Relaxed structures: Pm-3m SrHg(100) on Fm-3m TiN(100)

5 cells of SrHg(100) on 8 of TiN(100), with [02-1] along [001]; the film is strained by −4.1% and −4.1% in the plane and +4.2% along its normal. The learned potential PET-MAD placed the film on the substrate, for up to three pairs of terminations. DFT then relaxed up to 6 Å on each side of the interface, with the rest of the substrate held and the rest of the film rigid, and the same atoms of each slab alone.

The interface (15 Hg, 48 N, 15 Sr and 48 Ti atoms), relaxed in r2SCAN+rVV10:
126
Lattice="5.9858 5.9858 0 -5.9858 5.9858 0 0 0 38.4" pbc="T T F"
N -2.991 2.993 7.431
N 0.001 2.993 7.431
N -5.984 5.985 7.431
N -2.992 5.985 7.431
N 0.001 5.985 7.431
N 2.994 5.985 7.431
N -2.992 8.978 7.431
N 0.001 8.978 7.431
Ti -1.496 4.487 7.613
Ti 1.496 4.487 7.613
Ti -4.489 7.48 7.613
Ti -1.496 7.48 7.613
Ti 1.496 7.48 7.613
Ti 4.489 7.48 7.613
Ti -1.496 10.473 7.613
Ti 1.496 10.473 7.613
Ti -0.002 2.991 9.614
Ti 2.991 2.991 9.614
N -1.497 4.488 9.594
N 1.496 4.488 9.594
Ti -2.995 5.984 9.614
Ti -0.002 5.984 9.614
Ti 2.991 5.984 9.614
Ti 5.984 5.984 9.614
N -4.49 7.481 9.594
N -1.497 7.481 9.594
N 1.496 7.481 9.594
N 4.489 7.481 9.594
Ti -0.002 8.977 9.614
Ti 2.991 8.977 9.614
N -1.497 10.473 9.594
N 1.496 10.473 9.594
Ti 1.494 1.496 11.694
N -0.001 2.992 11.724
N 2.992 2.992 11.724
Ti -1.499 4.489 11.694
Ti 1.494 4.489 11.694
Ti 4.487 4.489 11.694
N -2.993 5.984 11.724
N -0.001 5.984 11.724
N 2.992 5.984 11.724
N 5.985 5.984 11.724
Ti -1.499 7.482 11.694
Ti 1.494 7.482 11.694
Ti 4.487 7.482 11.694
N -0.001 8.977 11.724
N 2.992 8.977 11.724
Ti 1.494 10.475 11.694
N 1.495 1.498 13.783
Ti -0.004 2.973 13.842
Ti 2.99 2.993 13.842
N -4.489 4.489 13.783
N -1.496 4.496 13.804
N 1.487 4.492 13.804
Ti -3.014 5.988 13.843
Ti 3.01 5.982 13.842
Ti 5.984 5.986 13.817
N -1.491 7.478 13.804
N 1.492 7.474 13.804
N 4.485 7.482 13.781
Ti 0.002 8.997 13.843
Ti 2.991 8.978 13.843
N -1.498 10.472 13.781
Ti -0.001 5.985 13.861
Ti 1.513 1.535 15.878
Ti -4.452 4.474 15.879
Ti -1.486 4.52 15.927
Ti 1.464 4.501 15.925
N 2.996 5.97 15.948
N 5.983 5.987 15.881
Ti -1.468 7.467 15.927
Ti 1.479 7.453 15.925
Ti 4.448 7.501 15.876
Ti -1.513 10.434 15.876
N -0.018 2.988 15.951
N 2.992 2.993 15.953
N -3 6.002 15.954
N -0.002 5.984 16.002
N 0.014 8.984 15.951
N 2.99 8.979 15.953
Ti -0.005 0.004 17.797
Ti -0.057 2.934 17.929
Ti 2.994 2.995 17.921
Ti 3.049 5.932 17.924
Ti -3.054 6.04 17.935
Ti 0.051 9.037 17.93
Ti 2.989 8.977 17.922
Ti 0.001 5.982 18.03
N 1.454 1.505 18.118
N -4.487 4.532 18.119
N 4.478 7.443 18.112
N -1.457 10.47 18.113
N -1.529 4.495 18.177
N 1.489 4.459 18.177
N -1.489 7.511 18.177
N 1.524 7.473 18.176
Sr 1.32 3.692 20.836
Sr -2.231 4.649 20.842
Sr 2.274 7.262 20.835
Sr -1.293 8.198 20.84
Sr 0.031 11.91 20.778
Hg -1.106 2.299 22.787
Hg 3.657 4.821 22.791
Hg 0.025 5.951 22.836
Hg -3.627 7.076 22.795
Hg 1.149 9.584 22.799
Sr 1.236 3.556 24.876
Sr -2.37 4.729 24.875
Sr 2.412 7.165 24.878
Sr -1.2 8.338 24.877
Sr 0.018 11.931 24.923
Hg -1.178 2.355 26.988
Hg 3.611 4.749 26.988
Hg 0.019 5.947 26.988
Hg -3.572 7.144 26.988
Hg 1.216 9.538 26.988
Sr 1.212 3.544 29.001
Sr -2.379 4.741 29.001
Sr 2.409 7.135 29.001
Sr -1.182 8.332 29.001
Sr 0.015 11.924 29.001
Hg -1.181 2.345 31.013
Hg 3.608 4.739 31.013
Hg 0.017 5.936 31.013
Hg -3.575 7.133 31.013
Hg 1.214 9.528 31.013

The strained slab of Pm-3m SrHg(100) alone (15 Hg and 15 Sr atoms), relaxed in r2SCAN+rVV10:
30
Lattice="5.9858 5.9858 0 -5.9858 5.9858 0 0 0 24" pbc="T T F"
Sr 1.212 3.552 6.922
Sr -2.38 4.75 6.922
Sr 2.409 7.144 6.922
Sr -1.182 8.341 6.922
Sr 0.015 11.932 6.922
Hg -1.183 2.356 8.849
Hg 3.606 4.75 8.849
Hg 0.015 5.947 8.849
Hg -3.577 7.144 8.849
Hg 1.212 9.539 8.849
Sr 1.211 3.553 10.937
Sr -2.381 4.75 10.937
Sr 2.408 7.145 10.937
Sr -1.183 8.342 10.937
Sr 0.014 11.933 10.937
Hg -1.184 2.357 13.033
Hg 3.604 4.752 13.033
Hg 0.013 5.949 13.033
Hg -3.579 7.146 13.033
Hg 1.21 9.54 13.033
Sr 1.206 3.546 15.046
Sr -2.386 4.743 15.046
Sr 2.403 7.137 15.046
Sr -1.189 8.334 15.046
Sr 0.009 11.926 15.046
Hg -1.187 2.347 17.059
Hg 3.602 4.741 17.059
Hg 0.01 5.938 17.059
Hg -3.581 7.135 17.059
Hg 1.207 9.53 17.059

The interface (15 Hg, 48 N, 15 Sr and 48 Ti atoms), relaxed in r2SCAN+rVV10:
126
Lattice="5.9858 5.9858 0 -5.9858 5.9858 0 0 0 38.4" pbc="T T F"
N -2.991 2.993 7.509
N 0.001 2.993 7.509
N -5.984 5.985 7.509
N -2.992 5.985 7.509
N 0.001 5.985 7.509
N 2.994 5.985 7.509
N -2.992 8.978 7.509
N 0.001 8.978 7.509
Ti -1.496 4.487 7.692
Ti 1.496 4.487 7.692
Ti -4.489 7.48 7.692
Ti -1.496 7.48 7.692
Ti 1.496 7.48 7.692
Ti 4.489 7.48 7.692
Ti -1.496 10.473 7.692
Ti 1.496 10.473 7.692
Ti -0.002 2.991 9.693
Ti 2.991 2.991 9.693
N -1.497 4.488 9.673
N 1.496 4.488 9.673
Ti -2.995 5.984 9.693
Ti -0.002 5.984 9.693
Ti 2.991 5.984 9.693
Ti 5.984 5.984 9.693
N -4.49 7.481 9.673
N -1.497 7.481 9.673
N 1.496 7.481 9.673
N 4.489 7.481 9.673
Ti -0.002 8.977 9.693
Ti 2.991 8.977 9.693
N -1.497 10.473 9.673
N 1.496 10.473 9.673
Ti 1.494 1.496 11.773
N -0.001 2.992 11.802
N 2.992 2.992 11.802
Ti -1.499 4.489 11.773
Ti 1.494 4.489 11.773
Ti 4.487 4.489 11.773
N -2.993 5.984 11.802
N -0.001 5.984 11.802
N 2.992 5.984 11.802
N 5.985 5.984 11.802
Ti -1.499 7.482 11.773
Ti 1.494 7.482 11.773
Ti 4.487 7.482 11.773
N -0.001 8.977 11.802
N 2.992 8.977 11.802
Ti 1.494 10.475 11.773
N -1.495 1.495 13.871
N 1.494 1.499 13.882
Ti -0.022 2.991 13.922
N -1.496 4.491 13.87
N 1.496 4.488 13.883
N 4.486 4.487 13.879
Ti -2.995 5.968 13.919
Ti -0.005 5.991 13.922
Ti 2.992 6.006 13.921
N -1.501 7.483 13.878
N 1.493 7.479 13.87
Ti -2.988 8.977 13.929
Ti 0.017 8.978 13.919
Ti 2.986 8.979 13.915
N 1.491 10.477 13.87
Ti -0.001 11.966 13.923
Ti -1.492 1.493 15.988
Ti 1.498 1.508 16.007
Ti -4.495 4.498 15.981
Ti -1.491 4.495 15.986
Ti 1.502 4.483 16.009
Ti 4.476 4.484 16.005
N -2.998 5.984 16.049
Ti -1.509 7.486 16.003
Ti 1.49 7.472 15.983
N -0.001 8.978 16.045
N 2.99 8.979 16.03
N -0.004 2.995 16.052
N 2.991 2.994 16.061
N -0.003 5.986 16.052
N 2.992 5.988 16.05
N 5.984 5.985 16.053
Ti -3.003 3.004 18.045
Ti -0.038 3.006 18.066
N -4.489 4.492 18.13
N -1.497 4.484 18.123
N 1.487 4.489 18.133
N 4.486 4.499 18.128
Ti -3.013 5.958 18.064
Ti -0.006 5.989 18.067
Ti 3.005 6.027 18.064
N -4.487 7.48 18.132
N -1.495 7.487 18.127
N 1.489 7.484 18.131
N 4.484 7.478 18.125
Ti -2.982 8.974 18.08
Ti 0.035 8.961 18.058
Ti -0.007 11.958 18.071
Hg 0.799 1.685 20.716
Hg 1.915 4.907 20.706
Hg -1.821 6.477 20.757
Hg -0.767 9.877 20.757
Hg 3.097 8.752 20.861
Sr -4.195 5.161 22.627
Sr 0.659 7.51 22.632
Sr -0.532 3.99 22.715
Sr 4.257 6.343 22.703
Sr -2.954 8.738 22.904
Hg 3.018 8.757 24.695
Hg 0.612 1.533 24.831
Hg 1.827 5.203 24.839
Hg -1.736 6.314 24.797
Hg -0.497 9.948 24.799
Sr -0.552 3.957 26.866
Sr -4.144 5.154 26.866
Sr 4.236 6.351 26.866
Sr 0.645 7.548 26.866
Sr -2.946 8.746 26.866
Hg 0.646 1.565 28.966
Hg 1.843 5.156 28.966
Hg -1.748 6.353 28.966
Hg 3.041 8.748 28.966
Hg -0.551 9.945 28.966
Sr -0.551 3.954 30.917
Sr -4.142 5.152 30.917
Sr 4.238 6.349 30.917
Sr 0.647 7.546 30.917
Sr -2.945 8.743 30.917

The strained slab of Pm-3m SrHg(100) alone (15 Hg and 15 Sr atoms), relaxed in r2SCAN+rVV10:
30
Lattice="5.9858 5.9858 0 -5.9858 5.9858 0 0 0 24" pbc="T T F"
Hg 0.637 1.57 6.876
Hg 1.834 5.161 6.876
Hg -1.757 6.359 6.876
Hg 3.032 8.753 6.876
Hg -0.56 9.95 6.876
Sr -0.561 3.967 8.879
Sr -4.152 5.164 8.879
Sr 4.228 6.362 8.879
Sr 0.636 7.559 8.879
Sr -2.955 8.756 8.879
Hg 0.635 1.574 10.928
Hg 1.833 5.166 10.928
Hg -1.759 6.363 10.928
Hg 3.03 8.757 10.928
Hg -0.562 9.954 10.928
Sr -0.562 3.969 13
Sr -4.154 5.166 13
Sr 4.226 6.363 13
Sr 0.635 7.56 13
Sr -2.957 8.757 13
Hg 0.636 1.576 15.099
Hg 1.833 5.168 15.099
Hg -1.758 6.365 15.099
Hg 3.03 8.759 15.099
Hg -0.561 9.956 15.099
Sr -0.561 3.966 17.05
Sr -4.152 5.163 17.05
Sr 4.228 6.36 17.05
Sr 0.636 7.557 17.05
Sr -2.955 8.755 17.05
